Relaxed structures: I-42d AgInTe2(110) on R-3m KLuS2(10-11)

1 cell of AgInTe2(110) on 2 of KLuS2(10-11), with [1-1-1] along [01-1-1]; the film is strained by +2.9% and −3.9% in the plane and +1.1% along its normal. The learned potential PET-MAD placed the film on the substrate, for up to three pairs of terminations. DFT then relaxed up to 6 Å on each side of the interface, with the rest of the substrate held and the rest of the film rigid, and the same atoms of each slab alone.

The interface (10 Ag, 10 In, 12 K, 12 Lu, 24 S and 20 Te atoms), relaxed in r2SCAN+rVV10:
88
Lattice="-1.9641 7.3403 0 -7.8564 0 0 0 0 57.6" pbc="T T F"
K -5.919 4.393 7.128
S -7.83 6.631 7.947
S -3.957 6.55 7.999
Lu -7.874 0.524 9.031
Lu -3.914 0.577 9.069
S -5.906 2.347 9.729
S -1.95 2.295 9.765
K -7.899 4.645 10.446
K -3.886 4.625 10.471
S -1.954 6.964 11.449
S -5.902 6.961 11.456
Lu -5.893 1.324 12.258
Lu -1.962 1.312 12.257
S -7.856 2.914 13.159
S -3.928 2.914 13.159
K -5.892 5.238 13.943
K -1.964 5.238 13.943
S -5.892 0.222 14.727
S -1.964 0.222 14.727
Lu -7.856 1.831 15.623
Lu -3.928 1.831 15.623
S -5.892 3.439 16.52
S -1.964 3.439 16.52
K -7.856 5.764 17.304
K -3.928 5.764 17.304
S -7.856 0.747 18.088
S -3.928 0.747 18.088
Lu -5.892 2.356 18.984
Lu -1.964 2.356 18.984
S -7.856 3.965 19.881
S -3.928 3.965 19.881
K -5.892 6.289 20.665
K -1.964 6.289 20.665
S -5.892 1.273 21.449
S -1.964 1.273 21.449
Lu -7.864 2.874 22.314
Lu -3.92 2.86 22.343
S -5.864 4.564 23.144
S -1.987 4.476 23.212
K -7.884 6.868 23.98
K -3.878 6.872 24.366
S -7.769 1.846 24.828
S -3.994 1.869 24.873
Lu -5.968 3.642 25.505
Lu -1.885 3.432 25.617
S -7.931 5.048 26.358
S -3.865 4.776 26.768
K -5.234 0.414 27.726
Te -1.67 1.338 28.579
In -3.792 5.904 29.019
Te -6.35 4.817 29.439
Ag -7.398 2.207 30.005
Ag -2.322 2.165 31.184
Te -2.449 5.002 31.352
Te -5.226 1.345 31.46
In -7.669 5.925 31.552
Te -1.367 1.33 33.743
Ag -3.634 5.899 33.748
In -6.557 2.253 33.769
Te -6.284 5.041 33.776
Te -5.295 1.33 36.096
In -2.629 2.252 36.07
Te -2.355 5.04 36.063
Ag -7.562 5.9 36.091
Te -1.374 1.371 38.419
Ag -6.58 2.228 38.391
Te -6.277 5 38.386
In -3.611 5.923 38.411
Te -5.302 1.37 40.706
Ag -2.652 2.23 40.734
Te -2.349 5 40.739
In -7.54 5.922 40.713
Te -1.367 1.33 43.029
Ag -3.634 5.899 43.034
In -6.557 2.253 43.054
Te -6.284 5.041 43.062
Te -2.355 5.04 45.348
Te -5.295 1.33 45.382
In -2.629 2.252 45.356
Ag -7.562 5.9 45.377
Te -1.288 1.355 47.641
Te -6.285 4.862 47.633
In -3.69 5.927 47.666
Ag -6.311 1.947 47.927
Ag -3.233 2.377 49.274
In -7.916 6.382 49.301
Te -2.425 5.062 49.995
Te -5.456 1.416 50.498

The slab of R-3m KLuS2(10-11) alone (12 K, 12 Lu and 24 S atoms), relaxed in r2SCAN+rVV10:
48
Lattice="-1.9641 7.3403 0 -7.8564 0 0 0 0 33.6" pbc="T T F"
K -5.919 4.393 6.613
S -7.83 6.631 7.432
S -3.957 6.55 7.485
Lu -7.874 0.524 8.517
Lu -3.914 0.577 8.555
S -5.906 2.347 9.215
S -1.95 2.295 9.251
K -7.899 4.645 9.931
K -3.886 4.625 9.957
S -5.902 6.961 10.942
S -1.954 6.964 10.934
Lu -5.893 1.324 11.744
Lu -1.962 1.312 11.742
S -7.856 2.914 12.644
S -3.928 2.914 12.644
K -5.892 5.238 13.428
K -1.964 5.238 13.428
S -5.892 0.222 14.213
S -1.964 0.222 14.213
Lu -7.856 1.831 15.109
Lu -3.928 1.831 15.109
S -5.892 3.439 16.005
S -1.964 3.439 16.005
K -7.856 5.764 16.79
K -3.928 5.764 16.79
S -7.856 0.747 17.574
S -3.928 0.747 17.574
Lu -5.892 2.356 18.47
Lu -1.964 2.356 18.47
S -7.856 3.965 19.366
S -3.928 3.965 19.366
K -5.892 6.289 20.151
K -1.964 6.289 20.151
S -5.892 1.273 20.935
S -1.964 1.273 20.935
Lu -7.857 2.871 21.822
Lu -3.927 2.857 21.823
S -5.88 4.544 22.636
S -1.975 4.542 22.644
K -7.901 6.892 23.633
K -3.88 6.878 23.661
S -7.871 1.893 24.317
S -3.916 1.836 24.375
Lu -5.906 3.595 25.014
Lu -1.95 3.641 25.046
S -7.832 4.943 26.101
S -3.953 4.888 26.136
K -5.875 7.094 27.017

The strained slab of I-42d AgInTe2(110) alone (10 Ag, 10 In and 20 Te atoms), relaxed in r2SCAN+rVV10:
40
Lattice="-1.9641 7.3403 0 -7.8564 0 0 0 0 35.84" pbc="T T F"
Te -1.522 1.382 7.005
Te -6.367 5.037 7.483
Ag -7.155 2.363 8.199
In -3.982 6.33 8.156
Ag -2.369 1.963 9.553
Te -5.223 1.34 9.841
In -7.611 5.907 9.811
Te -2.368 4.849 9.854
Te -1.369 1.313 12.101
In -6.56 2.236 12.126
Te -6.286 5.024 12.134
Ag -3.636 5.882 12.106
In -2.632 2.235 14.428
Te -2.358 5.024 14.421
Ag -7.565 5.883 14.449
Te -5.297 1.314 14.454
Ag -6.582 2.212 16.749
Te -6.279 4.984 16.744
Te -1.376 1.354 16.777
In -3.614 5.906 16.769
Te -5.304 1.354 19.063
Ag -2.655 2.213 19.092
Te -2.351 4.984 19.096
In -7.542 5.905 19.071
Te -1.369 1.313 21.387
In -6.56 2.236 21.412
Te -6.286 5.024 21.42
Ag -3.636 5.882 21.392
Te -5.297 1.314 23.739
In -2.632 2.235 23.714
Te -2.358 5.024 23.706
Ag -7.565 5.883 23.735
Te -1.29 1.338 25.999
Te -6.287 4.846 25.99
In -3.692 5.911 26.024
Ag -6.313 1.931 26.285
Ag -3.236 2.361 27.632
In -7.919 6.365 27.659
Te -2.427 5.046 28.352
Te -5.458 1.4 28.856
